Relaxed structures: Cs2ZnPo2

In Cs2ZnPo2, one Cs atom in 12 was replaced by K, Rb or Ba. All runs used one cell of 30 atoms, in which the atoms and the lattice relaxed.

Cs2ZnPo2 (C2/c), relaxed in r2SCAN:
{"group": "C2/c", "cell": {"a": 10.907, "b": 15.641, "c": 7.393, "beta": 132.54}, "sites": [["Cs", "8f", 0.1815, 0.3581, 0.6817], ["Po", "8f", 0.178, 0.0991, 0.6777], ["Zn", "4e", 0, 0, 0.25]]}

Cs2ZnPo2 (C2/c), relaxed in r2SCAN+D4:
{"group": "C2/c", "cell": {"a": 10.849, "b": 15.55, "c": 7.358, "beta": 132.56}, "sites": [["Cs", "8f", 0.1809, 0.3579, 0.6811], ["Po", "8f", 0.179, 0.0997, 0.6787], ["Zn", "4e", 0, 0, 0.25]]}

Cs2ZnPo2 (C2/c), relaxed in r2SCANh:
{"group": "C2/c", "cell": {"a": 10.9, "b": 15.614, "c": 7.373, "beta": 132.52}, "sites": [["Cs", "8f", 0.1809, 0.358, 0.6811], ["Po", "8f", 0.1778, 0.0992, 0.6777], ["Zn", "4e", 0, 0, 0.75]]}

Cs2ZnPo2 (C2/c), relaxed in HSE06:
{"group": "C2/c", "cell": {"a": 10.948, "b": 15.642, "c": 7.412, "beta": 132.56}, "sites": [["Cs", "8f", 0.1817, 0.3583, 0.6819], ["Po", "8f", 0.1779, 0.0993, 0.6777], ["Zn", "4e", 0, 0, 0.75]]}

K substituting for Cs in Cs2ZnPo2 (C2/c), 1 in 12, relaxed in r2SCAN:
30
Lattice="3.9802 7.7711 3.6817 4.013 -7.7879 3.6816 8.0221 -0.0169 -14.7578" pbc="T T T"
Zn 8.002 0.016 -12.909
Cs 10.57 -2.218 -11.069
Po 9.406 1.636 -11.089
Zn 8.039 0.02 -9.242
Cs 9.476 -5.552 -7.385
K 13.629 -2.089 -7.386
Po 9.523 -1.526 -7.41
Po 6.59 1.518 -7.378
Po 14.523 1.474 -7.407
Cs 10.563 2.232 -7.394
Po 10.572 6.226 -7.403
Zn 8.045 -0.029 -5.551
Cs 6.573 -5.606 -3.681
Cs 10.592 -2.238 -3.713
Po 6.601 -1.591 -3.715
Po 9.44 1.522 -3.684
Cs 5.454 2.172 -3.696
Cs 9.462 5.539 -3.712
Zn 8.006 -0.041 -1.852
Po 5.427 -6.269 0.003
Cs 5.43 -2.25 -0.011
Po 1.378 -1.572 0.017
Po 9.416 -1.598 0.003
Po 6.56 1.5 -0.005
Cs 2.528 2.2 -0.006
Cs 6.531 5.532 0.004
Zn 7.979 -0.051 1.848
Po 6.536 -1.603 3.707
Cs 5.413 2.18 3.676
Zn 7.966 -0.039 5.524

K substituting for Cs in Cs2ZnPo2 (C2/c), 1 in 12, relaxed in PBEsol:
30
Lattice="3.9061 7.6351 3.6356 3.9387 -7.6512 3.6342 7.8751 -0.0181 -14.5724" pbc="T T T"
Zn 7.859 0.004 -12.748
Po 9.254 1.616 -10.95
Cs 10.365 -2.17 -10.932
Zn 7.892 0.01 -9.126
Cs 9.317 -5.481 -7.295
K 13.354 -2.068 -7.296
Po 9.353 -1.532 -7.314
Po 6.457 1.511 -7.288
Po 14.244 1.461 -7.312
Cs 10.358 2.166 -7.304
Po 10.365 6.085 -7.304
Zn 7.893 -0.029 -5.481
Cs 10.38 -2.182 -3.664
Po 6.46 -1.574 -3.664
Cs 9.297 5.457 -3.66
Cs 6.439 -5.512 -3.64
Po 9.28 1.519 -3.643
Cs 5.367 2.129 -3.649
Zn 7.858 -0.029 -1.83
Po 5.344 -6.131 0.005
Cs 5.347 -2.189 -0.009
Po 1.366 -1.567 0.014
Po 9.259 -1.579 -0.001
Po 6.428 1.504 -0.006
Cs 2.468 2.149 -0.003
Cs 6.397 5.456 0
Zn 7.835 -0.041 1.823
Cs 5.332 2.133 3.632
Po 6.408 -1.591 3.651
Zn 7.821 -0.036 5.454

K substituting for Cs in Cs2ZnPo2 (C2/c), 1 in 12, relaxed in r2SCAN+D4:
30
Lattice="3.9585 7.728 3.6637 3.9857 -7.7426 3.6651 7.9758 -0.0127 -14.6918" pbc="T T T"
Zn 7.957 0.024 -12.852
Cs 10.511 -2.203 -11.018
Po 9.36 1.645 -11.038
Zn 7.991 0.025 -9.201
Cs 9.412 -5.509 -7.352
K 13.545 -2.08 -7.353
Po 9.478 -1.52 -7.378
Po 14.432 1.485 -7.376
Cs 10.503 2.229 -7.361
Po 10.5 6.191 -7.374
Po 6.541 1.522 -7.344
Zn 7.997 -0.025 -5.526
Cs 6.536 -5.574 -3.664
Cs 10.534 -2.225 -3.7
Po 6.555 -1.59 -3.7
Po 9.391 1.524 -3.667
Cs 5.417 2.161 -3.68
Cs 9.404 5.509 -3.699
Zn 7.958 -0.041 -1.845
Po 5.401 -6.224 0.001
Cs 5.391 -2.24 -0.013
Po 1.379 -1.569 0.018
Po 9.368 -1.598 0.002
Po 6.511 1.499 -0.007
Cs 2.518 2.192 -0.007
Cs 6.499 5.498 0.003
Zn 7.93 -0.051 1.838
Po 6.488 -1.6 3.691
Cs 5.374 2.171 3.657
Zn 7.919 -0.034 5.498

K substituting for Cs in Cs2ZnPo2 (C2/c), 1 in 12, relaxed in r2SCANh:
30
Lattice="3.9838 7.7605 3.6753 4.0109 -7.775 3.6765 8.0066 -0.0127 -14.7161" pbc="T T T"
Zn 7.99 0.023 -12.871
Po 9.393 1.637 -11.054
Cs 10.56 -2.211 -11.032
Zn 8.025 0.023 -9.212
Cs 9.457 -5.535 -7.359
K 13.619 -2.084 -7.356
Po 9.509 -1.519 -7.387
Po 6.58 1.521 -7.353
Po 14.516 1.482 -7.377
Cs 10.556 2.235 -7.368
Po 10.562 6.223 -7.378
Zn 8.034 -0.023 -5.531
Cs 6.569 -5.597 -3.667
Cs 10.587 -2.233 -3.699
Po 6.596 -1.588 -3.7
Po 9.43 1.523 -3.668
Cs 5.443 2.17 -3.682
Cs 9.45 5.533 -3.697
Zn 8 -0.041 -1.842
Po 5.421 -6.257 0.004
Cs 5.422 -2.247 -0.008
Po 1.379 -1.566 0.017
Po 9.411 -1.595 0.009
Po 6.556 1.498 0.001
Cs 2.533 2.201 -0.005
Cs 6.536 5.523 0.008
Zn 7.976 -0.049 1.849
Po 6.535 -1.597 3.705
Cs 5.407 2.179 3.671
Zn 7.969 -0.035 5.516

K substituting for Cs in Cs2ZnPo2 (C2/c), 1 in 12, relaxed in HSE06:
30
Lattice="3.9982 7.7744 3.6959 4.0266 -7.7892 3.6964 8.0362 -0.014 -14.7966" pbc="T T T"
Zn 8.02 0.018 -12.941
Cs 10.596 -2.212 -11.09
Po 9.427 1.637 -11.114
Zn 8.054 0.02 -9.261
Cs 9.5 -5.554 -7.399
K 13.666 -2.089 -7.397
Po 9.542 -1.526 -7.426
Po 6.604 1.526 -7.393
Po 14.569 1.483 -7.416
Cs 10.589 2.23 -7.408
Po 10.602 6.229 -7.414
Zn 8.063 -0.023 -5.561
Cs 6.587 -5.611 -3.688
Cs 10.621 -2.231 -3.721
Po 6.62 -1.59 -3.72
Po 9.465 1.526 -3.689
Cs 5.47 2.17 -3.702
Cs 9.49 5.549 -3.715
Zn 8.03 -0.04 -1.852
Po 5.443 -6.266 0.004
Cs 5.45 -2.245 -0.008
Po 1.385 -1.572 0.017
Po 9.447 -1.597 0.009
Po 6.581 1.504 0
Cs 2.536 2.199 -0.004
Cs 6.554 5.539 0.007
Zn 8.007 -0.047 1.858
Po 6.562 -1.6 3.722
Cs 5.434 2.178 3.691
Zn 8 -0.035 5.546

Rb substituting for Cs in Cs2ZnPo2 (C2/c), 1 in 12, relaxed in r2SCAN:
30
Lattice="3.9934 7.7875 3.686 4.0137 -7.7977 3.6857 8.0351 -0.0108 -14.7736" pbc="T T T"
Zn 8.021 0.008 -12.928
Cs 10.587 -2.215 -11.086
Po 9.434 1.605 -11.094
Zn 8.044 0.011 -9.246
Cs 9.486 -5.573 -7.395
Rb 13.562 -2.158 -7.395
Po 9.508 -1.538 -7.408
Po 6.603 1.529 -7.389
Po 14.575 1.506 -7.41
Cs 10.584 2.224 -7.399
Po 10.599 6.238 -7.405
Zn 8.046 -0.019 -5.552
Cs 6.579 -5.6 -3.691
Cs 10.596 -2.231 -3.707
Po 6.606 -1.574 -3.711
Po 9.454 1.533 -3.693
Cs 5.465 2.191 -3.699
Cs 9.478 5.561 -3.71
Zn 8.02 -0.023 -1.854
Po 5.436 -6.265 0.001
Cs 5.449 -2.236 -0.009
Po 1.4 -1.563 0.01
Po 9.437 -1.578 -0.001
Po 6.579 1.522 -0.007
Cs 2.541 2.208 -0.005
Cs 6.55 5.558 0
Zn 8.001 -0.03 1.845
Po 6.563 -1.582 3.698
Cs 5.437 2.197 3.682
Zn 7.99 -0.024 5.53

Rb substituting for Cs in Cs2ZnPo2 (C2/c), 1 in 12, relaxed in PBEsol:
30
Lattice="3.9206 7.6548 3.6382 3.9384 -7.6637 3.6378 7.8917 -0.0095 -14.5873" pbc="T T T"
Zn 7.88 0.003 -12.764
Po 9.284 1.59 -10.954
Cs 10.384 -2.166 -10.947
Zn 7.899 0.008 -9.13
Cs 9.329 -5.494 -7.303
Rb 13.313 -2.121 -7.305
Po 9.342 -1.536 -7.313
Po 6.47 1.525 -7.297
Po 14.3 1.5 -7.318
Cs 10.379 2.169 -7.307
Po 10.394 6.109 -7.309
Zn 7.898 -0.017 -5.483
Cs 10.387 -2.176 -3.662
Po 6.469 -1.561 -3.664
Cs 5.38 2.146 -3.653
Cs 9.318 5.482 -3.662
Cs 6.444 -5.512 -3.647
Po 9.296 1.53 -3.65
Zn 7.874 -0.016 -1.833
Po 5.352 -6.134 0.001
Cs 5.365 -2.18 -0.01
Po 1.389 -1.556 0.009
Po 9.28 -1.564 -0.005
Po 6.447 1.521 -0.009
Cs 2.482 2.158 -0.004
Cs 6.418 5.48 -0.004
Zn 7.857 -0.024 1.818
Po 6.433 -1.571 3.644
Cs 5.355 2.149 3.635
Zn 7.846 -0.02 5.457

Rb substituting for Cs in Cs2ZnPo2 (C2/c), 1 in 12, relaxed in r2SCAN+D4:
30
Lattice="3.9719 7.7459 3.6685 3.9859 -7.7533 3.6688 7.9889 -0.0069 -14.7081" pbc="T T T"
Zn 7.974 0.015 -12.87
Cs 10.527 -2.201 -11.036
Po 9.388 1.612 -11.044
Zn 7.997 0.017 -9.205
Cs 9.423 -5.53 -7.362
Rb 13.479 -2.145 -7.362
Po 9.463 -1.532 -7.376
Po 6.554 1.533 -7.355
Po 14.483 1.517 -7.38
Cs 10.524 2.222 -7.365
Po 10.528 6.204 -7.374
Zn 8 -0.015 -5.528
Cs 6.541 -5.568 -3.673
Cs 10.537 -2.218 -3.693
Po 6.56 -1.573 -3.697
Po 9.406 1.536 -3.676
Cs 5.428 2.181 -3.684
Cs 9.421 5.531 -3.696
Zn 7.972 -0.023 -1.847
Po 5.409 -6.222 -0.002
Cs 5.411 -2.227 -0.012
Po 1.4 -1.56 0.011
Po 9.389 -1.578 -0.002
Po 6.531 1.521 -0.01
Cs 2.53 2.2 -0.006
Cs 6.518 5.525 0
Zn 7.952 -0.029 1.834
Po 6.513 -1.578 3.681
Cs 5.399 2.189 3.662
Zn 7.942 -0.019 5.503

Rb substituting for Cs in Cs2ZnPo2 (C2/c), 1 in 12, relaxed in r2SCANh:
30
Lattice="3.9966 7.7775 3.6801 4.0114 -7.7852 3.6802 8.0183 -0.0075 -14.7315" pbc="T T T"
Zn 8.006 0.014 -12.889
Cs 10.575 -2.209 -11.05
Po 9.419 1.606 -11.06
Zn 8.031 0.015 -9.217
Cs 9.467 -5.557 -7.368
Rb 13.547 -2.153 -7.365
Po 9.495 -1.531 -7.384
Po 6.592 1.531 -7.363
Po 14.564 1.513 -7.379
Cs 10.576 2.227 -7.372
Po 10.588 6.235 -7.377
Zn 8.036 -0.014 -5.532
Cs 6.574 -5.591 -3.676
Cs 10.59 -2.226 -3.691
Po 6.601 -1.571 -3.697
Po 9.444 1.534 -3.677
Cs 5.454 2.189 -3.686
Cs 9.466 5.555 -3.694
Zn 8.014 -0.023 -1.843
Po 5.429 -6.255 0.002
Cs 5.441 -2.234 -0.006
Po 1.4 -1.557 0.01
Po 9.431 -1.574 0.005
Po 6.576 1.52 -0.002
Cs 2.545 2.208 -0.004
Cs 6.554 5.549 0.005
Zn 7.998 -0.027 1.846
Po 6.561 -1.576 3.696
Cs 5.431 2.197 3.676
Zn 7.991 -0.02 5.522

Rb substituting for Cs in Cs2ZnPo2 (C2/c), 1 in 12, relaxed in HSE06:
30
Lattice="4.0113 7.7912 3.7003 4.0271 -7.7992 3.7001 8.0482 -0.0082 -14.8111" pbc="T T T"
Zn 8.036 0.01 -12.959
Cs 10.611 -2.21 -11.108
Po 9.454 1.606 -11.119
Zn 8.06 0.012 -9.265
Cs 9.51 -5.575 -7.408
Rb 13.597 -2.156 -7.405
Po 9.528 -1.537 -7.422
Po 6.617 1.536 -7.403
Po 14.619 1.515 -7.418
Cs 10.609 2.223 -7.412
Po 10.629 6.242 -7.414
Zn 8.065 -0.014 -5.562
Cs 6.592 -5.605 -3.697
Cs 10.624 -2.224 -3.712
Po 6.625 -1.574 -3.716
Po 9.479 1.538 -3.697
Cs 5.48 2.189 -3.705
Cs 9.507 5.571 -3.712
Zn 8.044 -0.022 -1.853
Po 5.451 -6.264 0.002
Cs 5.469 -2.231 -0.005
Po 1.406 -1.562 0.01
Po 9.468 -1.577 0.005
Po 6.601 1.525 -0.002
Cs 2.549 2.206 -0.003
Cs 6.572 5.566 0.004
Zn 8.029 -0.026 1.855
Po 6.588 -1.579 3.713
Cs 5.458 2.195 3.697
Zn 8.022 -0.021 5.552

Ba substituting for Cs in Cs2ZnPo2 (C2/c), 1 in 12, spin-polarized, relaxed in r2SCAN:
30
Lattice="3.9298 7.717 3.673 4.0365 -7.8165 3.7673 7.934 0.035 -14.8457" pbc="T T T"
Zn 7.915 0.192 -12.983
Po 9.317 1.911 -11.285
Cs 10.344 -2.122 -11.133
Zn 8.038 0.06 -9.292
Po 10.362 6.186 -7.7
Po 14.349 1.48 -7.455
Ba 13.484 -2.056 -7.412
Cs 10.408 2.245 -7.424
Cs 9.438 -5.565 -7.26
Po 9.722 -1.583 -7.331
Po 6.553 1.474 -7.294
Zn 8.076 -0.093 -5.547
Cs 9.49 5.474 -3.83
Po 6.58 -1.66 -3.729
Cs 5.437 2.108 -3.669
Cs 6.59 -5.657 -3.622
Cs 10.518 -2.353 -3.581
Po 9.411 1.452 -3.63
Zn 7.957 -0.12 -1.829
Cs 2.544 2.228 -0.102
Po 5.417 -6.291 0.047
Cs 5.363 -2.294 0
Po 1.306 -1.528 -0.013
Po 6.505 1.425 0.028
Cs 6.461 5.476 -0.043
Po 9.323 -1.694 0.075
Zn 7.911 -0.117 1.888
Cs 5.363 2.157 3.678
Po 6.408 -1.649 3.82
Zn 7.917 -0.053 5.55

Ba substituting for Cs in Cs2ZnPo2 (C2/c), 1 in 12, spin-polarized, relaxed in PBEsol:
30
Lattice="3.856 7.6001 3.6288 3.9548 -7.6776 3.685 7.8151 0.0025 -14.6321" pbc="T T T"
Zn 7.803 0.148 -12.786
Po 9.175 1.855 -11.09
Cs 10.19 -2.12 -10.984
Zn 7.911 0.034 -9.173
Po 10.207 6.059 -7.518
Po 14.092 1.449 -7.357
Ba 13.276 -2.038 -7.309
Po 9.542 -1.557 -7.28
Cs 10.227 2.195 -7.317
Cs 9.282 -5.489 -7.207
Po 6.43 1.46 -7.23
Zn 7.929 -0.094 -5.491
Po 6.452 -1.648 -3.693
Cs 9.301 5.399 -3.746
Cs 6.448 -5.57 -3.6
Cs 10.32 -2.295 -3.564
Po 9.255 1.448 -3.603
Cs 5.355 2.068 -3.645
Zn 7.813 -0.11 -1.817
Cs 2.485 2.169 -0.082
Po 5.338 -6.163 0.028
Cs 5.295 -2.239 -0.011
Po 9.173 -1.675 0.05
Po 1.295 -1.537 0.003
Po 6.37 1.428 0.008
Cs 6.332 5.401 -0.038
Zn 7.761 -0.112 1.854
Cs 5.275 2.102 3.612
Po 6.283 -1.645 3.755
Zn 7.771 -0.046 5.459

Ba substituting for Cs in Cs2ZnPo2 (C2/c), 1 in 12, spin-polarized, relaxed in r2SCAN+D4:
30
Lattice="3.9095 7.6734 3.6556 4.0142 -7.773 3.7525 7.8855 0.0384 -14.7749" pbc="T T T"
Zn 7.867 0.189 -12.921
Po 9.268 1.907 -11.228
Cs 10.287 -2.11 -11.079
Zn 7.991 0.063 -9.247
Po 10.296 6.144 -7.657
Ba 13.398 -2.053 -7.376
Po 14.263 1.485 -7.413
Cs 10.355 2.234 -7.389
Po 9.669 -1.581 -7.296
Po 6.507 1.478 -7.26
Cs 9.377 -5.532 -7.222
Zn 8.029 -0.09 -5.519
Cs 9.434 5.442 -3.811
Po 6.535 -1.656 -3.71
Cs 6.557 -5.62 -3.603
Cs 10.461 -2.341 -3.562
Po 9.362 1.453 -3.612
Cs 5.4 2.101 -3.649
Zn 7.911 -0.116 -1.816
Cs 2.535 2.218 -0.102
Po 5.395 -6.244 0.048
Cs 5.327 -2.281 0.001
Po 1.308 -1.528 -0.016
Po 6.461 1.429 0.03
Cs 6.432 5.446 -0.045
Po 9.278 -1.691 0.076
Zn 7.866 -0.114 1.882
Cs 5.328 2.149 3.666
Po 6.365 -1.647 3.801
Zn 7.875 -0.052 5.526

Ba substituting for Cs in Cs2ZnPo2 (C2/c), 1 in 12, spin-polarized, relaxed in r2SCANh:
30
Lattice="3.9279 7.6934 3.6649 4.0438 -7.8061 3.7773 7.8974 0.0476 -14.8046" pbc="T T T"
Zn 7.876 0.205 -12.944
Po 9.285 1.936 -11.274
Cs 10.3 -2.101 -11.087
Zn 8.016 0.064 -9.258
Po 10.318 6.158 -7.7
Ba 13.445 -2.057 -7.376
Po 14.319 1.481 -7.415
Cs 10.384 2.237 -7.403
Po 9.725 -1.59 -7.269
Po 6.532 1.475 -7.252
Cs 9.416 -5.556 -7.208
Zn 8.068 -0.094 -5.519
Cs 9.486 5.457 -3.821
Po 6.57 -1.658 -3.704
Cs 6.592 -5.644 -3.595
Po 9.395 1.446 -3.6
Cs 5.425 2.104 -3.642
Cs 10.504 -2.362 -3.548
Zn 7.946 -0.125 -1.807
Cs 2.543 2.229 -0.111
Cs 5.346 -2.295 0.01
Po 1.303 -1.519 -0.022
Po 6.497 1.418 0.045
Cs 6.457 5.461 -0.043
Po 5.411 -6.277 0.058
Po 9.311 -1.696 0.097
Zn 7.903 -0.121 1.899
Cs 5.348 2.153 3.685
Po 6.399 -1.645 3.816
Zn 7.915 -0.06 5.551
